Relaxed structures: MgMoO4

The amount of Te in MgMoO4 was varied, by putting it in place of one Mo atom in cells of 48 and 24 atoms. In each cell the atoms and the lattice relaxed.

Te substituting for Mo in MgMoO4 (P2/c), 12.5% Te, relaxed in HSE06:
{"group": "C2", "cell": {"a": 13.489, "b": 11.375, "c": 9.379, "beta": 133.49}, "sites": [["Mg", "4c", 0.0013, 0.466, 0.7508], ["Mg", "4c", 0.0041, 0.9564, 0.7645], ["Mg", "4c", 0.2474, 0.7831, 0.0017], ["Mg", "4c", 0.2494, 0.7862, 0.5006], ["Mo", "2a", 0, 0.2203, 0], ["Mo", "2b", 0, 0.2218, 0.5], ["Mo", "2b", 0, 0.7193, 0.5], ["Mo", "4c", 0.2434, 0.0317, 0.7364], ["Mo", "4c", 0.2497, 0.5318, 0.7494], ["O", "4c", 0.0756, 0.3141, 0.4481], ["O", "4c", 0.076, 0.8144, 0.4501], ["O", "4c", 0.0761, 0.3136, 0.9482], ["O", "4c", 0.0771, 0.8125, 0.9493], ["O", "4c", 0.0934, 0.575, 0.9881], ["O", "4c", 0.0938, 0.0684, 0.4826], ["O", "4c", 0.0964, 0.5723, 0.4887], ["O", "4c", 0.0974, 0.0725, 0.991], ["O", "4c", 0.1514, 0.1779, 0.7561], ["O", "4c", 0.153, 0.1797, 0.2605], ["O", "4c", 0.1532, 0.6791, 0.7599], ["O", "4c", 0.1602, 0.6785, 0.27], ["O", "4c", 0.1732, 0.4383, 0.8003], ["O", "4c", 0.1736, 0.4374, 0.3011], ["O", "4c", 0.1768, 0.9376, 0.3051], ["O", "4c", 0.1775, 0.9398, 0.8049], ["Te", "2a", 0, 0.7058, 0]]}

Te substituting for Mo in MgMoO4 (P2/c), 12.5% Te, relaxed in PBEsol:
{"group": "C2", "cell": {"a": 13.518, "b": 11.362, "c": 9.389, "beta": 133.49}, "sites": [["Mg", "4c", 0.0006, 0.4642, 0.7499], ["Mg", "4c", 0.0032, 0.957, 0.7624], ["Mg", "4c", 0.2482, 0.7846, 0.002], ["Mg", "4c", 0.2494, 0.7875, 0.5008], ["Mo", "2a", 0, 0.2198, 0], ["Mo", "2b", 0, 0.2209, 0.5], ["Mo", "2b", 0, 0.719, 0.5], ["Mo", "4c", 0.2436, 0.0316, 0.7376], ["Mo", "4c", 0.2497, 0.5323, 0.7496], ["O", "4c", 0.0758, 0.8157, 0.4487], ["O", "4c", 0.0759, 0.3148, 0.4473], ["O", "4c", 0.076, 0.3148, 0.9468], ["O", "4c", 0.0778, 0.8142, 0.9494], ["O", "4c", 0.0926, 0.0693, 0.4812], ["O", "4c", 0.0938, 0.5741, 0.987], ["O", "4c", 0.0951, 0.5727, 0.4869], ["O", "4c", 0.096, 0.0732, 0.9891], ["O", "4c", 0.1525, 0.1771, 0.7583], ["O", "4c", 0.1543, 0.1792, 0.2622], ["O", "4c", 0.1548, 0.6789, 0.7618], ["O", "4c", 0.1615, 0.6777, 0.2723], ["O", "4c", 0.1731, 0.4371, 0.8013], ["O", "4c", 0.1739, 0.4359, 0.3023], ["O", "4c", 0.1768, 0.9367, 0.3064], ["O", "4c", 0.1772, 0.9379, 0.8064], ["Te", "2a", 0, 0.7068, 0]]}

Te substituting for Mo in MgMoO4 (P2/c), 12.5% Te, relaxed in r2SCAN:
{"group": "C2", "cell": {"a": 13.528, "b": 11.377, "c": 9.375, "beta": 133.5}, "sites": [["Mg", "4c", 0.001, 0.4642, 0.7505], ["Mg", "4c", 0.0036, 0.956, 0.7631], ["Mg", "4c", 0.2477, 0.7851, 0.0017], ["Mg", "4c", 0.2493, 0.7876, 0.5004], ["Mo", "2a", 0, 0.2208, 0], ["Mo", "2b", 0, 0.2223, 0.5], ["Mo", "2b", 0, 0.7198, 0.5], ["Mo", "4c", 0.2435, 0.0311, 0.737], ["Mo", "4c", 0.2498, 0.5313, 0.7496], ["O", "4c", 0.0765, 0.3152, 0.448], ["O", "4c", 0.0766, 0.8158, 0.4498], ["O", "4c", 0.0769, 0.3149, 0.948], ["O", "4c", 0.0776, 0.8132, 0.9498], ["O", "4c", 0.0929, 0.5743, 0.9866], ["O", "4c", 0.0932, 0.0686, 0.4811], ["O", "4c", 0.0957, 0.5721, 0.4871], ["O", "4c", 0.0966, 0.0725, 0.9892], ["O", "4c", 0.152, 0.1779, 0.758], ["O", "4c", 0.1537, 0.1798, 0.2621], ["O", "4c", 0.1541, 0.6793, 0.7617], ["O", "4c", 0.1607, 0.6785, 0.2714], ["O", "4c", 0.1725, 0.4369, 0.8006], ["O", "4c", 0.1731, 0.436, 0.3012], ["O", "4c", 0.176, 0.9366, 0.3053], ["O", "4c", 0.1766, 0.9384, 0.8054], ["Te", "2a", 0, 0.7063, 0]]}

Te substituting for Mo in MgMoO4 (P2/c), 25% Te, relaxed in HSE06:
24
Lattice="-4.6447 0 -4.8779 4.735 0 -4.9545 -4.6899 -5.6685 0.0383" pbc="T T T"
Mo -2.196 -3.883 -8.628
Mg 0.079 -0.981 -8.603
O -5.767 -4.928 -7.858
O -1.253 -2.207 -7.707
O -3.27 -3.406 -7.037
O 1.227 -0.67 -6.914
Mg -4.676 -4.739 -6.118
Te -2.289 -1.909 -6.126
O -1.083 -0.699 -5.38
O 3.576 -0.67 -5.414
O -5.952 -3.448 -5.152
O -1.307 -3.406 -5.216
O 1.401 -2.23 -4.684
O -3.324 -2.207 -4.546
O -3.511 -4.952 -4.415
O -8.19 -4.928 -4.318
Mg 0.034 -1.076 -3.687
Mo -2.381 -3.883 -3.624
O -5.801 -4.952 -2.883
O -1.333 -2.23 -2.69
O -3.36 -3.448 -2.146
O 1.151 -0.699 -1.994
Mg -4.636 -4.739 -1.18
Mo -2.334 -1.733 -1.21

Te substituting for Mo in MgMoO4 (P2/c), 25% Te, relaxed in PBEsol:
24
Lattice="-4.6532 0 -4.8923 4.7384 0 -4.9642 -4.6958 -5.6661 0.036" pbc="T T T"
Mo -2.205 -3.881 -8.653
Mg 0.075 -0.964 -8.624
O -5.769 -4.944 -7.876
O -1.248 -2.215 -7.738
O -3.289 -3.414 -7.06
O 1.215 -0.661 -6.932
Mg -4.678 -4.733 -6.138
Te -2.295 -1.9 -6.142
O -1.082 -0.679 -5.389
O 3.587 -0.661 -5.424
O -5.955 -3.437 -5.181
O -1.301 -3.414 -5.225
O 1.394 -2.237 -4.682
O -3.341 -2.215 -4.546
O -3.533 -4.966 -4.425
O -8.212 -4.944 -4.336
Mg 0.032 -1.061 -3.696
Mo -2.385 -3.881 -3.632
O -5.794 -4.966 -2.895
O -1.33 -2.237 -2.71
O -3.372 -3.437 -2.139
O 1.146 -0.679 -2.004
Mg -4.649 -4.733 -1.183
Mo -2.337 -1.739 -1.214

Te substituting for Mo in MgMoO4 (P2/c), 25% Te, relaxed in r2SCAN:
24
Lattice="-4.6513 0 -4.8979 4.7252 0 -4.9591 -4.6882 -5.6693 0.0306" pbc="T T T"
Mo -2.209 -3.891 -8.654
Mg 0.065 -0.966 -8.625
O -5.769 -4.942 -7.878
O -1.255 -2.208 -7.732
O -3.289 -3.414 -7.054
O 1.207 -0.657 -6.938
Mg -4.68 -4.743 -6.142
Te -2.298 -1.904 -6.145
O -1.093 -0.689 -5.391
O 3.574 -0.657 -5.414
O -5.948 -3.447 -5.182
O -1.307 -3.414 -5.236
O 1.383 -2.229 -4.685
O -3.341 -2.208 -4.558
O -3.529 -4.971 -4.436
O -8.203 -4.942 -4.351
Mg 0.028 -1.053 -3.696
Mo -2.387 -3.891 -3.636
O -5.792 -4.971 -2.895
O -1.328 -2.229 -2.707
O -3.373 -3.447 -2.15
O 1.148 -0.689 -2.002
Mg -4.641 -4.743 -1.189
Mo -2.335 -1.727 -1.217
